Relaxed structures from a DFT study of CCHCHCHC adsorbed on Ru(0001) precovered with 3.9 N per nm²

They can include metastable forms and reference structures, such as a clean host or a free molecule. Learned potentials proposed many of the starting structures, and made any amorphous part.

A slab (C5H3N4Ru64), relaxed in rev-vdW-DF2 with the first 32 atoms held:
76
Lattice="10.8425 0 0 -5.4212 9.3898 0 0 0 22.5" pbc="T T F"
Ru 0 1.565 6
Ru 2.711 1.565 6
Ru 5.421 1.565 6
Ru 8.132 1.565 6
Ru -1.355 3.912 6
Ru 1.355 3.912 6
Ru 4.066 3.912 6
Ru 6.777 3.912 6
Ru -2.711 6.26 6
Ru 0 6.26 6
Ru 2.711 6.26 6
Ru 5.421 6.26 6
Ru -4.066 8.607 6
Ru -1.355 8.607 6
Ru 1.355 8.607 6
Ru 4.066 8.607 6
Ru 1.355 0.783 8.138
Ru 4.066 0.783 8.138
Ru 6.777 0.783 8.138
Ru 9.487 0.783 8.138
Ru 0 3.13 8.138
Ru 2.711 3.13 8.138
Ru 5.421 3.13 8.138
Ru 8.132 3.13 8.138
Ru -1.355 5.477 8.138
Ru 1.355 5.477 8.138
Ru 4.066 5.477 8.138
Ru 6.777 5.477 8.138
Ru -2.711 7.825 8.138
Ru 0 7.825 8.138
Ru 2.711 7.825 8.138
Ru 5.421 7.825 8.138
Ru 0.015 1.566 10.247
Ru -2.691 6.266 10.239
Ru 2.727 6.264 10.25
Ru 2.718 1.572 10.269
Ru 5.438 1.56 10.257
Ru 8.127 1.551 10.307
Ru -1.344 3.921 10.285
Ru 1.355 3.913 10.266
Ru 4.082 3.922 10.295
Ru 6.771 3.918 10.286
Ru 0.002 6.252 10.294
Ru 5.432 6.264 10.3
Ru -4.035 8.61 10.264
Ru -1.374 8.618 10.296
Ru 1.378 8.609 10.277
Ru 4.041 8.607 10.303
Ru 2.685 3.122 12.307
Ru 8.137 3.117 12.314
Ru 1.379 0.813 12.449
Ru 3.998 0.791 12.392
Ru 9.443 0.779 12.392
Ru -0.01 3.171 12.393
Ru 5.413 3.207 12.387
Ru -1.301 5.44 12.417
Ru 1.29 5.393 12.401
Ru 4.132 5.432 12.395
Ru 6.726 5.42 12.394
Ru -0.056 7.802 12.39
Ru 5.379 7.825 12.387
Ru 6.785 0.813 12.46
Ru -2.693 7.838 12.482
Ru 2.708 7.795 12.462
N 5.317 1.647 13.474
N -2.706 6.124 13.495
N 2.712 6.096 13.477
N 1.264 8.553 13.504
C 0.028 1.657 13.681
C -4.035 8.661 13.69
C 9.991 1.015 14.598
C 5.823 8.207 14.605
C 4.711 9.028 14.935
H 9.235 1.59 15.141
H 5.95 7.263 15.143
H 3.933 8.588 15.567

A slab (C5H3N4Ru64), relaxed in rev-vdW-DF2 with the first 32 atoms held:
76
Lattice="10.8425 0 0 -5.4212 9.3898 0 0 0 22.5" pbc="T T F"
Ru 0 1.565 6
Ru 2.711 1.565 6
Ru 5.421 1.565 6
Ru 8.132 1.565 6
Ru -1.355 3.912 6
Ru 1.355 3.912 6
Ru 4.066 3.912 6
Ru 6.777 3.912 6
Ru -2.711 6.26 6
Ru 0 6.26 6
Ru 2.711 6.26 6
Ru 5.421 6.26 6
Ru -4.066 8.607 6
Ru -1.355 8.607 6
Ru 1.355 8.607 6
Ru 4.066 8.607 6
Ru 1.355 0.783 8.138
Ru 4.066 0.783 8.138
Ru 6.777 0.783 8.138
Ru 9.487 0.783 8.138
Ru 0 3.13 8.138
Ru 2.711 3.13 8.138
Ru 5.421 3.13 8.138
Ru 8.132 3.13 8.138
Ru -1.355 5.477 8.138
Ru 1.355 5.477 8.138
Ru 4.066 5.477 8.138
Ru 6.777 5.477 8.138
Ru -2.711 7.825 8.138
Ru 0 7.825 8.138
Ru 2.711 7.825 8.138
Ru 5.421 7.825 8.138
Ru 1.349 3.913 10.232
Ru -2.698 6.268 10.232
Ru 1.369 8.616 10.248
Ru 0.021 1.577 10.257
Ru 2.711 1.58 10.281
Ru 5.434 1.557 10.255
Ru 8.114 1.552 10.304
Ru -1.334 3.91 10.304
Ru 4.078 3.914 10.284
Ru 6.776 3.909 10.29
Ru -0.007 6.252 10.27
Ru 2.717 6.254 10.281
Ru 5.433 6.268 10.285
Ru -4.039 8.599 10.265
Ru -1.363 8.621 10.303
Ru 4.055 8.605 10.285
Ru 8.147 3.109 12.325
Ru 4.123 5.481 12.335
Ru 4.004 0.796 12.404
Ru 9.445 0.774 12.373
Ru 2.74 3.13 12.386
Ru 5.406 3.206 12.395
Ru 6.71 5.412 12.385
Ru -1.333 5.461 12.392
Ru 1.341 5.502 12.383
Ru -0.025 7.772 12.383
Ru 2.741 7.754 12.388
Ru 5.346 7.788 12.402
Ru 1.368 0.772 12.457
Ru 6.794 0.792 12.47
Ru -0.036 3.121 12.482
Ru -2.679 7.823 12.476
N 5.34 1.637 13.474
N 1.428 3.978 13.484
N -2.722 6.102 13.491
N 1.368 8.48 13.472
C -0.016 1.53 13.697
C -4.021 8.626 13.691
C 9.959 0.88 14.613
C 5.873 8.134 14.624
C 4.735 8.903 14.97
H 6.045 7.187 15.142
H 9.193 1.442 15.154
H 3.987 8.439 15.62

A slab (C5H3N4Ru64), relaxed in rev-vdW-DF2 with the first 32 atoms held:
76
Lattice="10.8425 0 0 -5.4212 9.3898 0 0 0 22.5" pbc="T T F"
Ru 0 1.565 6
Ru 2.711 1.565 6
Ru 5.421 1.565 6
Ru 8.132 1.565 6
Ru -1.355 3.912 6
Ru 1.355 3.912 6
Ru 4.066 3.912 6
Ru 6.777 3.912 6
Ru -2.711 6.26 6
Ru 0 6.26 6
Ru 2.711 6.26 6
Ru 5.421 6.26 6
Ru -4.066 8.607 6
Ru -1.355 8.607 6
Ru 1.355 8.607 6
Ru 4.066 8.607 6
Ru 1.355 0.783 8.138
Ru 4.066 0.783 8.138
Ru 6.777 0.783 8.138
Ru 9.487 0.783 8.138
Ru 0 3.13 8.138
Ru 2.711 3.13 8.138
Ru 5.421 3.13 8.138
Ru 8.132 3.13 8.138
Ru -1.355 5.477 8.138
Ru 1.355 5.477 8.138
Ru 4.066 5.477 8.138
Ru 6.777 5.477 8.138
Ru -2.711 7.825 8.138
Ru 0 7.825 8.138
Ru 2.711 7.825 8.138
Ru 5.421 7.825 8.138
Ru 6.762 3.911 10.248
Ru -4.047 8.619 10.242
Ru 0.01 1.563 10.252
Ru 2.727 1.569 10.266
Ru 5.431 1.57 10.261
Ru 8.13 1.564 10.303
Ru -1.343 3.907 10.27
Ru 1.359 3.931 10.28
Ru 4.088 3.906 10.306
Ru 0.016 6.246 10.251
Ru 2.703 6.249 10.254
Ru -2.713 6.264 10.289
Ru 5.426 6.256 10.288
Ru -1.367 8.626 10.261
Ru 1.359 8.591 10.296
Ru 4.066 8.622 10.288
Ru 2.698 3.125 12.319
Ru 6.805 0.706 12.4
Ru 4.028 0.753 12.385
Ru 9.414 0.774 12.419
Ru 0.001 3.124 12.388
Ru 8.199 3.141 12.389
Ru -1.382 5.455 12.378
Ru 4.103 5.455 12.386
Ru 6.781 5.521 12.385
Ru -2.723 7.836 12.393
Ru 5.41 7.807 12.368
Ru -0.051 7.854 12.381
Ru 2.717 7.863 12.388
Ru 1.393 0.805 12.457
Ru 5.393 3.141 12.476
Ru 1.344 5.424 12.471
N 5.41 1.439 13.485
N 6.876 3.973 13.475
N -0.097 6.298 13.477
N 2.798 6.283 13.475
C 0.056 1.642 13.69
C -4.013 8.611 13.677
C 10.024 1.011 14.619
C 5.83 8.184 14.595
C 4.741 9.027 14.955
H 5.938 7.238 15.133
H 9.283 1.597 15.17
H 3.976 8.596 15.608

A slab (N4Ru64), relaxed in rev-vdW-DF2 with the first 32 atoms held:
68
Lattice="10.8425 0 0 -5.4212 9.3898 0 0 0 22.5" pbc="T T F"
Ru 0 1.565 6
Ru 2.711 1.565 6
Ru 5.421 1.565 6
Ru 8.132 1.565 6
Ru -1.355 3.912 6
Ru 1.355 3.912 6
Ru 4.066 3.912 6
Ru 6.777 3.912 6
Ru -2.711 6.26 6
Ru 0 6.26 6
Ru 2.711 6.26 6
Ru 5.421 6.26 6
Ru -4.066 8.607 6
Ru -1.355 8.607 6
Ru 1.355 8.607 6
Ru 4.066 8.607 6
Ru 1.355 0.783 8.138
Ru 4.066 0.783 8.138
Ru 6.777 0.783 8.138
Ru 9.487 0.783 8.138
Ru 0 3.13 8.138
Ru 2.711 3.13 8.138
Ru 5.421 3.13 8.138
Ru 8.132 3.13 8.138
Ru -1.355 5.477 8.138
Ru 1.355 5.477 8.138
Ru 4.066 5.477 8.138
Ru 6.777 5.477 8.138
Ru -2.711 7.825 8.138
Ru 0 7.825 8.138
Ru 2.711 7.825 8.138
Ru 5.421 7.825 8.138
Ru 5.419 1.567 10.246
Ru 6.766 3.912 10.238
Ru -0.005 1.556 10.269
Ru 2.72 1.559 10.276
Ru 8.132 1.561 10.286
Ru -1.35 3.911 10.278
Ru 1.354 3.93 10.295
Ru 4.09 3.898 10.305
Ru 0.017 6.247 10.268
Ru 2.707 6.245 10.255
Ru -2.713 6.251 10.288
Ru 5.428 6.255 10.281
Ru -4.065 8.617 10.264
Ru -1.359 8.622 10.281
Ru 1.358 8.593 10.305
Ru 4.071 8.622 10.27
Ru 1.357 0.792 12.329
Ru 0.012 3.073 12.33
Ru 2.672 3.109 12.33
Ru -2.766 7.853 12.32
Ru 5.472 7.857 12.322
Ru 3.979 0.731 12.401
Ru 6.828 0.715 12.405
Ru 9.47 0.789 12.354
Ru 8.231 3.115 12.399
Ru -1.397 5.452 12.383
Ru 4.112 5.46 12.385
Ru 6.778 5.565 12.397
Ru -0.038 7.862 12.388
Ru 2.756 7.9 12.393
Ru 5.409 3.133 12.479
Ru 1.358 5.432 12.467
N 6.89 3.985 13.446
N 5.395 1.425 13.456
N -0.093 6.291 13.458
N 2.821 6.303 13.455
